Relaxed structures from a DFT study of Mg substituting for Si at the Σ11 (113)[1-10] symmetric tilt grain boundary in fluorite CoSi2

They can include metastable forms and reference structures, such as a clean host or a free molecule. Learned potentials proposed many of the starting structures, and made any amorphous part.

A bicrystal and its third vector (Co60MgSi119), relaxed in r2SCAN:
180
Lattice="9.3966 6.233 -0.0018 -5.638 6.233 0.0009 -0.0043 -0.0005 24.2247" pbc="T T T"
Si -1.751 3.028 0.039
Si 1.751 2.998 0.039
Si 3.633 9.231 0.039
Si 0.127 9.262 0.037
Si -3.773 4.72 1.106
Si 3.745 4.721 1.104
Si 0.015 4.785 1.136
Si 1.894 11.018 1.135
Si -1.89 6.445 1.382
Si 5.63 6.446 1.381
Si 0.01 0.155 1.493
Si 1.89 6.389 1.49
Co -1.871 4.112 2.033
Co 5.646 4.113 2.032
Co 1.871 4.046 2.054
Co 3.75 10.279 2.056
Si 1.882 1.768 2.291
Si -0.001 8.036 2.288
Si 3.764 8.002 2.293
Si 7.519 8.035 2.288
Si -0.011 3.495 3.296
Si 3.77 3.492 3.277
Si 1.867 9.73 3.295
Si 5.65 9.725 3.277
Co -0.002 1.216 3.488
Co -1.876 7.444 3.451
Co 5.646 7.443 3.452
Co 1.877 7.45 3.484
Si 1.877 5.196 4.047
Si -1.876 5.204 4.056
Si 5.64 5.204 4.056
Si 3.757 11.43 4.051
Si -3.75 6.882 4.729
Si -0.006 6.894 4.744
Si 3.769 6.88 4.721
Si 7.514 6.897 4.754
Co -3.753 4.632 5.254
Co 0 4.64 5.267
Co 3.76 4.631 5.25
Co 1.876 10.875 5.268
Si -1.879 8.559 5.544
Si 5.646 8.559 5.544
Si -0.007 2.333 5.559
Si 1.871 8.567 5.554
Si 1.883 4.055 6.434
Si 3.762 10.292 6.43
Si -1.878 4.072 6.452
Si 5.636 4.064 6.451
Co 1.88 1.75 6.731
Co 3.766 7.977 6.716
Co -0.012 7.995 6.758
Co 7.512 8.006 6.773
Si -3.765 5.743 7.248
Si 3.754 5.735 7.249
Si 0.009 5.74 7.262
Si 7.515 5.747 7.264
Si 1.883 7.403 7.91
Si 0.001 1.205 7.961
Si -1.885 7.434 7.967
Si 5.632 7.434 7.971
Co -1.878 5.202 8.519
Co 1.891 5.163 8.516
Co 5.631 5.197 8.517
Co 3.755 11.428 8.494
Si -1.885 2.907 8.749
Si 1.896 2.857 8.684
Si -0.018 9.132 8.745
Si 3.767 9.102 8.663
Si -3.683 4.619 9.686
Si -0.067 4.639 9.693
Si 3.849 4.598 9.729
Si 1.811 10.844 9.706
Co 1.9 8.506 9.884
Co 0.038 2.365 9.999
Co -1.913 8.514 10.041
Co 5.605 8.551 10.018
Si -0.039 0.083 10.483
Si 1.876 6.288 10.509
Si -1.877 6.15 10.634
Si 5.638 6.2 10.61
Co 3.804 10.262 10.727
Co 1.883 4.018 10.789
Si 0.012 7.892 10.95
Si 1.866 1.556 10.976
Si 3.728 7.849 10.985
Si 7.521 8.009 10.966
Co 0.063 5.634 12.035
Co 7.594 5.858 11.954
Si 0.09 3.245 12.146
Si 3.626 3.226 12.145
Co -3.811 5.608 12.092
Co 3.696 5.605 12.09
Si 5.53 9.473 12.142
Mg 1.764 9.555 12.158
Si 0.026 7.737 13.229
Si 7.519 7.804 13.221
Si 1.843 1.463 13.25
Si 3.715 7.713 13.271
Si -1.876 6.041 13.497
Si 5.652 6.051 13.51
Si 1.865 6.076 13.607
Si 3.708 12.315 13.59
Co -1.898 8.371 14.137
Co 0 2.212 14.186
Co 5.617 8.394 14.156
Co 1.865 8.334 14.321
Si -3.774 4.466 14.407
Si -0.01 4.486 14.41
Si 3.758 4.452 14.404
Si 1.868 10.643 14.541
Si 1.888 2.747 15.418
Si -1.901 2.762 15.406
Si -0.048 8.987 15.422
Si 3.766 8.987 15.439
Co -1.891 5.046 15.573
Co 1.875 5.018 15.617
Co 5.607 5.049 15.606
Co 3.758 11.28 15.624
Si -0.006 1.062 16.178
Si -1.891 7.285 16.178
Si 5.625 7.29 16.182
Si 1.871 7.249 16.261
Si -3.759 5.591 16.881
Si -0.022 5.594 16.861
Si 3.751 5.585 16.894
Si 7.496 5.609 16.866
Co 1.874 1.612 17.394
Co -0.024 7.848 17.403
Co 3.757 7.843 17.417
Co 7.508 7.859 17.381
Si -1.892 3.931 17.679
Si 1.876 3.914 17.695
Si 5.617 3.924 17.694
Si 3.762 10.155 17.696
Si -0.009 2.192 18.569
Si -1.895 8.42 18.589
Si 1.865 8.429 18.579
Si 5.636 8.422 18.585
Co -3.76 4.488 18.909
Co -0.011 4.501 18.867
Co 3.747 4.485 18.917
Co 1.871 10.737 18.864
Si -3.774 6.742 19.388
Si -0.005 6.742 19.393
Si 3.745 6.74 19.402
Si 7.518 6.747 19.38
Si -1.88 5.056 20.1
Si 1.861 5.055 20.096
Si 5.637 5.056 20.095
Si 3.746 11.289 20.089
Co -0.008 1.071 20.646
Co 1.867 7.305 20.65
Co 5.636 7.293 20.647
Co -1.888 7.292 20.65
Si -0.015 3.387 20.815
Si 1.864 9.622 20.815
Si 3.754 3.349 20.885
Si 5.637 9.584 20.88
Si 1.94 1.624 21.819
Si -0.089 7.88 21.841
Si 3.821 7.857 21.818
Si 7.432 7.879 21.838
Co 1.838 3.906 22.141
Co 3.719 10.14 22.136
Co -1.861 3.959 22.157
Co 5.656 3.96 22.154
Si 1.894 6.186 22.626
Si 3.774 12.419 22.623
Si 5.62 6.329 22.749
Si -1.9 6.328 22.751
Co -0.012 2.225 22.915
Co 1.868 8.461 22.915
Si -3.774 4.526 23.098
Si 3.743 4.528 23.096
Si -0.009 4.695 23.095
Si 1.871 10.928 23.095
Co 3.676 6.826 24.15
Co -3.843 6.823 24.151
Co 0.051 6.887 24.202
Co 7.57 6.887 24.2

A bicrystal and its third vector (Co30MgSi59), relaxed in r2SCAN:
90
Lattice="7.5173 0 -0.0029 1.8793 6.233 -0.0022 -0.0094 -0.0057 24.2854" pbc="T T T"
Si 1.752 2.991 0.042
Si 5.765 3.022 0.04
Si 3.743 4.71 1.108
Si 7.531 4.775 1.138
Si 3.749 0.204 1.381
Si 7.527 0.146 1.495
Co 5.646 4.104 2.035
Co 1.869 4.037 2.06
Si 1.883 1.759 2.292
Si 5.638 1.794 2.291
Si 3.77 3.484 3.282
Si 7.505 3.489 3.301
Co 3.764 1.201 3.451
Co 7.516 1.209 3.488
Si 1.879 5.189 4.054
Si 5.643 5.195 4.06
Si 1.889 0.637 4.727
Si 5.631 0.653 4.752
Co 3.765 4.624 5.256
Co 7.517 4.635 5.274
Si 3.764 2.318 5.543
Si 7.51 2.326 5.56
Si 1.885 4.047 6.434
Si 5.638 4.06 6.459
Co 1.889 1.736 6.723
Co 5.625 1.758 6.765
Si 3.756 5.728 7.255
Si 7.52 5.733 7.277
Si 7.518 1.171 7.923
Si 3.755 1.194 7.981
Co 1.887 5.168 8.507
Co 5.637 5.193 8.53
Si 1.903 2.852 8.674
Si 5.621 2.892 8.752
Si 3.848 4.6 9.717
Si 7.45 4.616 9.732
Co 7.547 2.293 9.893
Co 3.719 2.291 10.045
Si 7.496 0.066 10.504
Si 5.631 6.181 10.638
Co 1.926 4.011 10.739
Si 1.838 1.601 11.014
Si 5.646 1.706 10.962
Co 7.588 5.813 11.971
Co 3.699 5.597 12.123
Si 3.636 3.222 12.172
Mg 7.419 3.303 12.194
Si 1.816 1.449 13.311
Si 5.652 1.525 13.262
Si 5.65 6.03 13.537
Si 1.821 6.042 13.626
Co 3.727 2.139 14.184
Co 7.494 2.086 14.371
Si 3.742 4.449 14.443
Si 7.501 4.39 14.588
Si 1.885 2.725 15.489
Si 5.578 2.736 15.471
Co 5.601 5.035 15.642
Co 1.874 5.013 15.681
Si 3.734 1.042 16.229
Si 7.501 1.005 16.315
Si 3.748 5.569 16.947
Si 7.482 5.584 16.923
Co 1.872 1.593 17.475
Co 5.606 1.603 17.456
Si 5.608 3.912 17.745
Si 1.872 3.898 17.76
Si 7.496 2.177 18.637
Si 3.741 2.173 18.654
Co 7.496 4.485 18.923
Co 3.743 4.471 18.977
Si 5.623 0.494 19.45
Si 1.855 0.491 19.462
Si 1.853 5.037 20.154
Si 5.628 5.039 20.158
Co 3.742 1.043 20.716
Co 7.495 1.054 20.711
Si 3.746 3.333 20.946
Si 7.491 3.371 20.876
Si 1.929 1.604 21.885
Si 5.54 1.628 21.904
Co 1.828 3.887 22.201
Co 5.646 3.941 22.218
Si 1.883 6.167 22.688
Si 3.729 0.077 22.815
Co 7.495 2.208 22.978
Si 3.732 4.507 23.16
Si 7.498 4.676 23.157
Co 1.785 0.571 24.213
Co 5.681 0.634 24.263
